Relaxed structures from a DFT study of a neutral Ga atom on Si's site in Cl-covered Si(001)-2×1

They can include metastable forms and reference structures, such as a clean host or a free molecule. Learned potentials proposed many of the starting structures, and made any amorphous part.

A slab (Cl16GaH32Si223, net moment 0.9 μB), relaxed in r2SCAN+rVV10 with the first 64 atoms held:
272
Lattice="15.3748 0 0 0 15.3748 0 0 0 32.5" pbc="T T F"
H 1.133 1.922 6
H 2.711 1.922 6
H 4.977 1.922 6
H 6.554 1.922 6
H 8.82 1.922 6
H 10.398 1.922 6
H 12.664 1.922 6
H 14.242 1.922 6
H 1.133 5.766 6
H 2.711 5.766 6
H 4.977 5.766 6
H 6.554 5.766 6
H 8.82 5.766 6
H 10.398 5.766 6
H 12.664 5.766 6
H 14.242 5.766 6
H 1.133 9.609 6
H 2.711 9.609 6
H 4.977 9.609 6
H 6.554 9.609 6
H 8.82 9.609 6
H 10.398 9.609 6
H 12.664 9.609 6
H 14.242 9.609 6
H 1.133 13.453 6
H 2.711 13.453 6
H 4.977 13.453 6
H 6.554 13.453 6
H 8.82 13.453 6
H 10.398 13.453 6
H 12.664 13.453 6
H 14.242 13.453 6
Si 0 1.922 6.968
Si 3.844 1.922 6.968
Si 7.687 1.922 6.968
Si 11.531 1.922 6.968
Si 0 5.766 6.968
Si 3.844 5.766 6.968
Si 7.687 5.766 6.968
Si 11.531 5.766 6.968
Si 0 9.609 6.968
Si 3.844 9.609 6.968
Si 7.687 9.609 6.968
Si 11.531 9.609 6.968
Si 0 13.453 6.968
Si 3.844 13.453 6.968
Si 7.687 13.453 6.968
Si 11.531 13.453 6.968
Si 0 0 8.327
Si 3.844 0 8.327
Si 7.687 0 8.327
Si 11.531 0 8.327
Si 0 3.844 8.327
Si 3.844 3.844 8.327
Si 7.687 3.844 8.327
Si 11.531 3.844 8.327
Si 0 7.687 8.327
Si 3.844 7.687 8.327
Si 7.687 7.687 8.327
Si 11.531 7.687 8.327
Si 0 11.531 8.327
Si 3.844 11.531 8.327
Si 7.687 11.531 8.327
Si 11.531 11.531 8.327
Si 5.766 0 9.688
Si 9.609 0 9.683
Si 1.922 3.843 9.682
Si 5.766 3.844 9.689
Si 9.609 3.844 9.683
Si 13.454 3.843 9.688
Si 1.922 7.686 9.682
Si 5.766 7.686 9.689
Si 9.61 7.686 9.683
Si 13.454 7.686 9.687
Si 1.921 11.532 9.68
Si 5.766 11.53 9.688
Si 9.609 11.53 9.683
Si 13.454 11.532 9.685
Si 1.922 15.373 9.681
Si 13.454 15.372 9.686
Si 1.919 1.92 11.036
Si 5.765 1.922 11.05
Si 9.607 1.922 11.039
Si 13.454 1.918 11.044
Si 1.922 5.765 11.04
Si 9.608 5.765 11.04
Si 13.452 5.765 11.048
Si 1.918 9.611 11.034
Si 5.765 9.608 11.049
Si 9.606 9.609 11.039
Si 13.454 9.612 11.043
Si 1.919 13.453 11.038
Si 5.764 13.453 11.049
Si 9.606 13.453 11.038
Si 13.45 13.452 11.049
Si 5.766 5.765 11.051
Si 0.005 1.918 12.401
Si 3.835 1.918 12.399
Si 7.692 1.925 12.407
Si 11.528 1.916 12.396
Si 0.006 5.762 12.404
Si 3.839 5.764 12.407
Si 7.693 5.764 12.407
Si 11.525 5.764 12.404
Si 0.005 9.607 12.401
Si 3.833 9.612 12.397
Si 7.692 9.602 12.407
Si 11.529 9.612 12.394
Si 0.003 13.45 12.402
Si 3.835 13.452 12.403
Si 7.691 13.451 12.404
Si 11.522 13.451 12.403
Si 3.829 0 13.762
Si 7.692 0.001 13.762
Si 11.516 0 13.76
Si 0.007 3.839 13.761
Si 3.829 3.837 13.759
Si 7.696 3.846 13.771
Si 11.522 3.834 13.753
Si 0.006 7.686 13.76
Si 3.825 7.695 13.755
Si 7.695 7.683 13.77
Si 11.521 7.695 13.751
Si 0.004 11.528 13.76
Si 3.828 11.53 13.76
Si 7.692 11.528 13.761
Si 11.515 11.529 13.76
Si 0.005 15.372 13.761
Si 5.761 0 15.102
Si 9.604 0 15.142
Si 1.919 3.84 15.142
Si 5.758 3.846 15.104
Si 9.621 3.847 15.138
Si 13.45 3.839 15.098
Si 1.919 7.682 15.141
Si 5.754 7.68 15.098
Si 9.622 7.677 15.135
Si 13.45 7.682 15.097
Si 1.916 11.527 15.14
Si 5.76 11.527 15.1
Si 9.604 11.524 15.141
Si 13.447 11.526 15.098
Si 1.917 15.371 15.14
Si 13.447 15.371 15.098
Si 13.445 1.918 16.449
Si 5.727 5.769 16.441
Si 5.758 9.605 16.449
Si 13.443 9.604 16.448
Si 13.445 13.448 16.447
Si 5.758 13.451 16.448
Si 1.915 1.917 16.508
Si 5.762 1.923 16.454
Si 9.596 1.925 16.508
Si 1.905 5.761 16.511
Si 9.622 5.765 16.496
Si 13.455 5.761 16.45
Si 1.913 9.605 16.507
Si 9.596 9.6 16.505
Si 1.914 13.449 16.507
Si 9.6 13.45 16.504
Si 3.868 1.917 17.837
Si 11.551 1.916 17.834
Si 15.336 1.916 17.836
Ga 7.661 5.749 17.839
Si 3.858 5.758 17.826
Si 11.564 5.756 17.818
Si 15.337 5.759 17.837
Si 3.867 9.601 17.836
Si 7.648 9.611 17.846
Si 11.55 9.6 17.832
Si 15.335 9.603 17.835
Si 3.866 13.447 17.836
Si 7.649 13.446 17.836
Si 11.553 13.445 17.834
Si 15.336 13.447 17.836
Si 7.65 1.905 17.852
Si 3.881 3.839 19.196
Si 7.618 3.813 19.209
Si 11.555 3.84 19.191
Si 15.317 3.837 19.197
Si 3.877 7.679 19.194
Si 7.615 7.711 19.203
Si 11.556 7.675 19.188
Si 15.315 7.681 19.195
Si 3.877 11.525 19.194
Si 7.629 11.535 19.192
Si 11.564 11.522 19.19
Si 15.318 11.525 19.194
Si 3.879 15.369 19.195
Si 7.631 15.359 19.195
Si 11.564 15.367 19.192
Si 15.319 15.369 19.195
Si 1.913 3.834 20.458
Si 9.588 3.816 20.459
Si 1.911 7.68 20.457
Si 9.587 7.682 20.452
Si 1.91 11.523 20.46
Si 9.598 11.519 20.456
Si 1.912 15.366 20.46
Si 9.599 15.362 20.459
Si 13.435 3.833 20.638
Si 5.754 7.69 20.646
Si 13.434 7.678 20.637
Si 5.752 11.521 20.644
Si 13.439 11.521 20.64
Si 5.753 15.364 20.646
Si 13.44 15.366 20.642
Si 5.756 3.815 20.651
Si 1.911 1.913 21.789
Si 9.607 1.904 21.797
Si 1.908 5.757 21.784
Si 9.589 5.752 21.773
Si 1.908 9.602 21.787
Si 9.602 9.601 21.789
Si 1.908 13.445 21.788
Si 9.598 13.44 21.788
Si 13.438 1.912 22.035
Si 5.752 5.755 22.026
Si 13.434 5.756 22.03
Si 5.741 9.605 22.045
Si 13.437 9.599 22.033
Si 5.748 13.444 22.039
Si 13.436 13.443 22.033
Si 5.742 1.906 22.05
Si 0.082 1.911 23.273
Si 3.728 1.903 23.289
Si 7.771 1.906 23.275
Si 11.428 1.903 23.287
Si 0.08 5.755 23.27
Si 3.735 5.754 23.272
Si 7.768 5.752 23.268
Si 11.414 5.753 23.265
Si 0.08 9.599 23.273
Si 3.727 9.604 23.285
Si 7.77 9.597 23.27
Si 11.424 9.6 23.279
Si 0.078 13.443 23.272
Si 3.729 13.442 23.282
Si 7.771 13.44 23.274
Si 11.422 13.44 23.279
Si 0.696 3.834 24.487
Si 3.112 3.835 24.49
Si 8.387 3.832 24.485
Si 10.804 3.832 24.486
Si 0.695 7.676 24.486
Si 3.112 7.675 24.489
Si 8.386 7.674 24.484
Si 10.803 7.674 24.485
Si 0.688 11.522 24.49
Si 3.104 11.523 24.498
Si 8.387 11.517 24.488
Si 10.805 11.519 24.495
Si 0.688 15.363 24.491
Si 3.103 15.36 24.501
Si 8.389 15.361 24.492
Si 10.806 15.359 24.5
Cl 3.816 3.838 26.424
Cl 7.681 3.832 26.419
Cl 11.508 3.84 26.421
Cl 15.36 3.835 26.418
Cl 3.816 7.673 26.423
Cl 7.679 7.675 26.418
Cl 11.51 7.67 26.418
Cl 15.36 7.678 26.418
Cl 3.807 11.522 26.433
Cl 7.674 11.517 26.419
Cl 11.504 11.521 26.431
Cl 15.345 11.523 26.419
Cl 11.502 15.348 26.438
Cl 3.805 15.357 26.436
Cl 7.674 15.355 26.423
Cl 15.342 15.364 26.419

A slab (Cl16GaH32Si223), relaxed in r2SCAN+rVV10 with the first 64 atoms held:
272
Lattice="15.3748 0 0 0 15.3748 0 0 0 32.5" pbc="T T F"
H 1.133 1.922 6
H 2.711 1.922 6
H 4.977 1.922 6
H 6.554 1.922 6
H 8.82 1.922 6
H 10.398 1.922 6
H 12.664 1.922 6
H 14.242 1.922 6
H 1.133 5.766 6
H 2.711 5.766 6
H 4.977 5.766 6
H 6.554 5.766 6
H 8.82 5.766 6
H 10.398 5.766 6
H 12.664 5.766 6
H 14.242 5.766 6
H 1.133 9.609 6
H 2.711 9.609 6
H 4.977 9.609 6
H 6.554 9.609 6
H 8.82 9.609 6
H 10.398 9.609 6
H 12.664 9.609 6
H 14.242 9.609 6
H 1.133 13.453 6
H 2.711 13.453 6
H 4.977 13.453 6
H 6.554 13.453 6
H 8.82 13.453 6
H 10.398 13.453 6
H 12.664 13.453 6
H 14.242 13.453 6
Si 0 1.922 6.968
Si 3.844 1.922 6.968
Si 7.687 1.922 6.968
Si 11.531 1.922 6.968
Si 0 5.766 6.968
Si 3.844 5.766 6.968
Si 7.687 5.766 6.968
Si 11.531 5.766 6.968
Si 0 9.609 6.968
Si 3.844 9.609 6.968
Si 7.687 9.609 6.968
Si 11.531 9.609 6.968
Si 0 13.453 6.968
Si 3.844 13.453 6.968
Si 7.687 13.453 6.968
Si 11.531 13.453 6.968
Si 0 0 8.327
Si 3.844 0 8.327
Si 7.687 0 8.327
Si 11.531 0 8.327
Si 0 3.844 8.327
Si 3.844 3.844 8.327
Si 7.687 3.844 8.327
Si 11.531 3.844 8.327
Si 0 7.687 8.327
Si 3.844 7.687 8.327
Si 7.687 7.687 8.327
Si 11.531 7.687 8.327
Si 0 11.531 8.327
Si 3.844 11.531 8.327
Si 7.687 11.531 8.327
Si 11.531 11.531 8.327
Si 1.922 0.001 9.682
Si 5.765 0.001 9.688
Si 13.453 -0.001 9.688
Si 1.923 3.846 9.683
Si 5.762 3.844 9.684
Si 9.614 3.84 9.677
Si 13.452 3.845 9.688
Si 1.922 7.688 9.683
Si 5.767 7.688 9.693
Si 9.608 7.686 9.688
Si 13.452 7.687 9.689
Si 1.922 11.53 9.683
Si 5.76 11.534 9.683
Si 9.613 11.531 9.678
Si 13.452 11.528 9.689
Si 9.61 15.373 9.682
Si 1.923 1.923 11.038
Si 5.767 1.924 11.05
Si 9.608 1.921 11.039
Si 13.453 1.922 11.048
Si 1.926 5.767 11.042
Si 5.774 5.758 11.049
Si 9.602 5.754 11.037
Si 1.924 9.609 11.042
Si 5.773 9.621 11.046
Si 9.601 9.617 11.039
Si 1.922 13.453 11.038
Si 5.767 13.454 11.049
Si 9.608 13.451 11.039
Si 13.452 13.451 11.049
Si 13.45 5.765 11.052
Si 13.449 9.608 11.052
Si 0.007 1.922 12.402
Si 3.839 1.924 12.403
Si 7.694 1.913 12.407
Si 11.525 1.922 12.402
Si 7.696 5.745 12.395
Si 0.007 5.766 12.402
Si 3.845 5.772 12.405
Si 11.519 5.77 12.404
Si 0.005 9.607 12.402
Si 3.843 9.605 12.403
Si 7.69 9.627 12.394
Si 11.517 9.602 12.405
Si 0.006 13.451 12.402
Si 3.838 13.453 12.402
Si 7.693 13.46 12.407
Si 11.524 13.45 12.403
Si 7.699 3.838 13.748
Si 7.697 11.535 13.747
Si 0.01 -0.001 13.76
Si 3.835 0.001 13.76
Si 7.697 -0.001 13.762
Si 11.521 -0.001 13.76
Si 0.01 3.844 13.761
Si 3.837 3.848 13.761
Si 11.52 3.846 13.76
Si 0.01 7.686 13.764
Si 3.825 7.689 13.777
Ga 7.7 7.687 13.768
Si 11.528 7.686 13.778
Si 0.009 11.529 13.761
Si 3.836 11.529 13.76
Si 11.519 11.527 13.761
Si 1.922 0 15.139
Si 5.766 0 15.1
Si 13.453 -0.001 15.098
Si 1.924 3.844 15.139
Si 5.771 3.85 15.097
Si 9.607 3.848 15.138
Si 13.453 3.843 15.098
Si 1.913 7.687 15.138
Si 5.743 7.689 15.108
Si 13.461 7.686 15.097
Si 1.922 11.53 15.138
Si 5.769 11.525 15.097
Si 9.605 11.523 15.137
Si 13.451 11.529 15.098
Si 9.61 15.373 15.141
Si 9.632 7.683 15.154
Si 5.765 1.926 16.445
Si 13.453 1.921 16.447
Si 5.755 5.773 16.449
Si 13.453 5.765 16.45
Si 13.453 9.608 16.45
Si 5.765 13.449 16.445
Si 13.453 13.451 16.448
Si 1.922 1.922 16.505
Si 9.611 1.924 16.503
Si 1.923 5.766 16.507
Si 9.624 5.769 16.511
Si 1.922 9.609 16.507
Si 5.753 9.603 16.45
Si 9.622 9.601 16.509
Si 9.61 13.447 16.502
Si 1.922 13.452 16.505
Si 3.875 1.921 17.835
Si 7.658 1.923 17.832
Si 11.562 1.921 17.835
Si 15.345 1.921 17.835
Si 3.872 5.756 17.841
Si 7.658 5.768 17.824
Si 11.567 5.754 17.844
Si 15.345 5.763 17.835
Si 3.871 9.617 17.842
Si 7.658 9.605 17.823
Si 11.565 9.616 17.843
Si 15.345 9.61 17.835
Si 7.657 13.45 17.832
Si 3.874 13.451 17.835
Si 11.561 13.451 17.835
Si 15.344 13.452 17.834
Si 3.889 -0.001 19.192
Si 7.643 -0.001 19.189
Si 15.33 -0.001 19.193
Si 3.884 3.838 19.2
Si 7.643 3.848 19.187
Si 11.582 3.837 19.202
Si 15.33 3.842 19.195
Si 3.89 7.686 19.191
Si 7.643 7.686 19.187
Si 11.577 7.685 19.192
Si 15.33 7.687 19.192
Si 3.884 11.535 19.2
Si 7.643 11.525 19.187
Si 11.581 11.534 19.2
Si 15.33 11.532 19.195
Si 11.576 15.373 19.193
Si 1.922 -0.001 20.458
Si 9.609 -0.002 20.456
Si 1.919 3.839 20.463
Si 9.609 3.842 20.456
Si 1.923 7.686 20.457
Si 9.609 7.686 20.455
Si 1.919 11.533 20.464
Si 9.608 11.529 20.456
Si 5.767 -0.001 20.639
Si 5.768 3.843 20.639
Si 13.457 3.838 20.648
Si 5.768 7.686 20.637
Si 13.453 7.686 20.641
Si 5.767 11.529 20.639
Si 13.456 11.533 20.647
Si 13.454 15.373 20.642
Si 1.92 1.917 21.79
Si 9.608 1.921 21.783
Si 1.922 5.764 21.785
Si 9.609 5.765 21.783
Si 1.922 9.608 21.785
Si 9.61 9.607 21.783
Si 1.92 13.455 21.79
Si 9.608 13.451 21.783
Si 5.767 1.921 22.032
Si 13.456 1.917 22.04
Si 5.767 5.765 22.031
Si 13.454 5.764 22.035
Si 5.767 9.607 22.031
Si 13.454 9.608 22.035
Si 5.767 13.451 22.032
Si 13.455 13.454 22.039
Si 0.098 1.917 23.282
Si 3.749 1.919 23.274
Si 7.784 1.92 23.274
Si 11.434 1.92 23.273
Si 0.097 5.764 23.276
Si 3.749 5.764 23.273
Si 7.784 5.764 23.273
Si 11.435 5.764 23.273
Si 0.097 9.607 23.275
Si 3.749 9.607 23.273
Si 7.784 9.608 23.273
Si 11.434 9.608 23.273
Si 0.097 13.454 23.282
Si 3.749 13.451 23.274
Si 7.784 13.452 23.274
Si 11.433 13.452 23.273
Si 8.401 -0.001 24.489
Si 10.817 -0.001 24.488
Si 0.716 3.843 24.49
Si 3.133 3.842 24.488
Si 8.401 3.843 24.487
Si 10.817 3.842 24.487
Si 0.716 7.686 24.49
Si 3.132 7.686 24.488
Si 8.401 7.686 24.487
Si 10.818 7.686 24.488
Si 0.716 11.529 24.49
Si 3.132 11.529 24.488
Si 8.401 11.529 24.487
Si 10.818 11.53 24.488
Si 0.719 15.373 24.498
Si 3.135 15.373 24.491
Cl 0.015 -0.001 26.432
Cl 0.01 3.845 26.424
Cl 3.841 3.842 26.421
Cl 7.694 3.842 26.421
Cl 11.526 3.841 26.42
Cl 0.008 7.686 26.423
Cl 3.842 7.686 26.42
Cl 7.696 7.686 26.421
Cl 11.526 7.686 26.421
Cl 0.01 11.528 26.424
Cl 3.84 11.529 26.421
Cl 7.694 11.53 26.421
Cl 11.528 11.53 26.42
Cl 3.849 15.373 26.422
Cl 7.694 15.373 26.422
Cl 11.529 15.373 26.42

A slab (Cl15GaH32Si223), relaxed in r2SCAN+rVV10 with the first 64 atoms held:
271
Lattice="15.3748 0 0 0 15.3748 0 0 0 32.5" pbc="T T F"
H 1.133 1.922 6
H 2.711 1.922 6
H 4.977 1.922 6
H 6.554 1.922 6
H 8.82 1.922 6
H 10.398 1.922 6
H 12.664 1.922 6
H 14.242 1.922 6
H 1.133 5.766 6
H 2.711 5.766 6
H 4.977 5.766 6
H 6.554 5.766 6
H 8.82 5.766 6
H 10.398 5.766 6
H 12.664 5.766 6
H 14.242 5.766 6
H 1.133 9.609 6
H 2.711 9.609 6
H 4.977 9.609 6
H 6.554 9.609 6
H 8.82 9.609 6
H 10.398 9.609 6
H 12.664 9.609 6
H 14.242 9.609 6
H 1.133 13.453 6
H 2.711 13.453 6
H 4.977 13.453 6
H 6.554 13.453 6
H 8.82 13.453 6
H 10.398 13.453 6
H 12.664 13.453 6
H 14.242 13.453 6
Si 0 1.922 6.968
Si 3.844 1.922 6.968
Si 7.687 1.922 6.968
Si 11.531 1.922 6.968
Si 0 5.766 6.968
Si 3.844 5.766 6.968
Si 7.687 5.766 6.968
Si 11.531 5.766 6.968
Si 0 9.609 6.968
Si 3.844 9.609 6.968
Si 7.687 9.609 6.968
Si 11.531 9.609 6.968
Si 0 13.453 6.968
Si 3.844 13.453 6.968
Si 7.687 13.453 6.968
Si 11.531 13.453 6.968
Si 0 0 8.327
Si 3.844 0 8.327
Si 7.687 0 8.327
Si 11.531 0 8.327
Si 0 3.844 8.327
Si 3.844 3.844 8.327
Si 7.687 3.844 8.327
Si 11.531 3.844 8.327
Si 0 7.687 8.327
Si 3.844 7.687 8.327
Si 7.687 7.687 8.327
Si 11.531 7.687 8.327
Si 0 11.531 8.327
Si 3.844 11.531 8.327
Si 7.687 11.531 8.327
Si 11.531 11.531 8.327
Si 1.922 0 9.682
Si 5.766 0 9.687
Si 9.609 0 9.681
Si 13.453 0 9.687
Si 1.922 3.844 9.682
Si 5.766 3.844 9.687
Si 9.609 3.844 9.681
Si 13.453 3.844 9.687
Si 1.922 7.687 9.682
Si 5.766 7.687 9.687
Si 9.609 7.687 9.681
Si 13.453 7.687 9.687
Si 1.922 11.531 9.682
Si 5.766 11.531 9.687
Si 9.609 11.531 9.681
Si 13.453 11.531 9.687
Si 1.922 1.922 11.038
Si 5.766 1.922 11.048
Si 9.609 1.922 11.037
Si 13.452 1.923 11.047
Si 1.922 5.766 11.038
Si 5.766 5.766 11.048
Si 9.609 5.766 11.037
Si 13.453 5.766 11.048
Si 1.922 9.609 11.038
Si 5.766 9.609 11.048
Si 9.609 9.609 11.037
Si 13.452 9.609 11.048
Si 1.922 13.453 11.038
Si 5.766 13.453 11.048
Si 9.609 13.453 11.037
Si 13.452 13.452 11.047
Si 0.005 1.923 12.401
Si 3.839 1.923 12.401
Si 7.694 1.922 12.401
Si 11.525 1.923 12.401
Si 0.005 5.766 12.401
Si 3.838 5.766 12.401
Si 7.694 5.766 12.401
Si 11.525 5.766 12.401
Si 0.005 9.608 12.401
Si 3.838 9.61 12.401
Si 7.694 9.609 12.401
Si 11.525 9.609 12.401
Si 0.005 13.451 12.401
Si 3.839 13.453 12.401
Si 7.694 13.452 12.401
Si 11.525 13.453 12.401
Si 0.006 -0.001 13.757
Si 3.837 0.001 13.759
Si 7.698 0 13.76
Si 11.521 0 13.758
Si 0.008 3.844 13.761
Si 3.835 3.845 13.761
Si 7.698 3.844 13.761
Si 11.521 3.845 13.76
Si 0.008 7.687 13.761
Si 3.835 7.688 13.761
Si 7.698 7.687 13.761
Si 11.521 7.688 13.761
Si 0.008 11.529 13.761
Si 3.835 11.531 13.761
Si 7.698 11.53 13.761
Si 11.521 11.531 13.761
Si 1.92 0 15.13
Si 5.769 0 15.1
Si 9.61 0 15.139
Si 13.45 0 15.098
Si 1.922 3.845 15.138
Si 5.767 3.845 15.1
Si 9.61 3.845 15.141
Si 13.451 3.845 15.101
Si 1.922 7.687 15.138
Si 5.767 7.687 15.1
Si 9.609 7.687 15.141
Si 13.451 7.687 15.101
Si 1.922 11.53 15.138
Si 5.767 11.53 15.1
Si 9.61 11.53 15.141
Si 13.451 11.529 15.101
Si 13.45 1.922 16.449
Si 13.45 13.453 16.449
Si 1.92 1.918 16.499
Si 5.769 1.923 16.45
Si 9.611 1.922 16.507
Si 1.922 5.767 16.506
Si 5.768 5.766 16.452
Si 9.61 5.767 16.51
Si 13.449 5.767 16.454
Si 1.922 9.608 16.506
Si 5.768 9.609 16.452
Si 9.61 9.608 16.51
Si 13.449 9.608 16.454
Si 1.92 13.456 16.499
Si 5.769 13.452 16.45
Si 9.611 13.453 16.507
Si 3.871 1.917 17.828
Si 7.662 1.924 17.84
Si 11.56 1.924 17.84
Si 15.345 1.92 17.831
Si 3.875 5.766 17.837
Si 7.659 5.767 17.842
Si 11.559 5.769 17.846
Si 15.344 5.766 17.836
Si 3.875 9.608 17.837
Si 7.659 9.608 17.842
Si 11.559 9.605 17.846
Si 15.344 9.609 17.836
Si 3.871 13.458 17.828
Si 7.661 13.451 17.84
Si 11.56 13.451 17.84
Si 15.345 13.455 17.831
Si 3.889 0 19.193
Si 7.645 0 19.197
Si 11.577 0 19.196
Si 15.331 0 19.192
Si 3.883 3.836 19.184
Si 7.649 3.845 19.201
Si 11.574 3.846 19.203
Si 15.331 3.84 19.189
Si 3.892 7.687 19.199
Si 7.646 7.688 19.205
Si 11.567 7.687 19.215
Si 15.327 7.687 19.195
Si 3.883 11.539 19.184
Si 7.649 11.53 19.201
Si 11.574 11.529 19.203
Si 15.331 11.535 19.189
Si 1.922 0 20.458
Si 9.611 0 20.463
Si 1.92 3.841 20.456
Si 9.612 3.853 20.48
Si 1.921 7.687 20.458
Si 9.601 7.687 20.492
Si 1.92 11.534 20.455
Si 9.612 11.522 20.48
Si 5.766 0 20.643
Si 13.455 0 20.642
Si 5.757 3.831 20.627
Si 13.46 3.84 20.64
Si 5.757 11.544 20.627
Si 13.459 11.534 20.64
Si 5.77 7.687 20.651
Si 13.455 7.687 20.65
Si 1.922 1.921 21.786
Si 9.61 1.921 21.793
Si 1.919 5.763 21.782
Si 9.601 5.77 21.833
Si 1.919 9.612 21.782
Si 9.601 9.605 21.832
Si 1.922 13.453 21.786
Si 9.611 13.454 21.793
Si 5.766 1.92 22.036
Si 13.457 1.921 22.035
Si 5.755 5.743 22.016
Si 13.463 5.757 22.034
Si 5.755 9.632 22.016
Si 13.463 9.618 22.034
Si 5.766 13.455 22.036
Si 13.457 13.454 22.035
Si 0.098 1.921 23.277
Si 3.748 1.921 23.275
Si 7.784 1.905 23.283
Si 11.44 1.921 23.278
Si 7.729 5.69 23.299
Si 0.102 5.765 23.28
Si 3.747 5.756 23.261
Si 11.463 5.769 23.296
Si 0.102 9.609 23.28
Si 3.747 9.618 23.262
Si 11.463 9.606 23.296
Si 7.73 9.685 23.299
Si 0.098 13.454 23.277
Si 3.748 13.454 23.275
Si 7.784 13.47 23.283
Si 11.44 13.454 23.278
Ga 8.536 7.687 24.269
Si 0.716 0 24.491
Si 3.131 0 24.49
Si 8.407 0 24.495
Si 10.823 0 24.494
Si 0.716 3.842 24.492
Si 3.131 3.843 24.488
Si 8.411 3.808 24.496
Si 10.828 3.841 24.495
Si 0.737 7.687 24.491
Si 3.154 7.687 24.468
Si 0.715 11.533 24.492
Si 3.13 11.532 24.488
Si 10.828 11.534 24.495
Si 8.412 11.567 24.496
Si 10.95 7.688 24.556
Cl 0.01 0 26.426
Cl 3.841 0 26.423
Cl 7.7 0 26.43
Cl 11.532 0.001 26.427
Cl 0.008 3.842 26.426
Cl 3.845 3.847 26.42
Cl 7.717 3.847 26.439
Cl 11.524 3.828 26.434
Cl 0.075 7.688 26.441
Cl 3.912 7.688 26.387
Cl 0.007 11.532 26.425
Cl 3.844 11.528 26.42
Cl 7.716 11.527 26.439
Cl 11.525 11.547 26.434
Cl 11.731 7.688 26.46
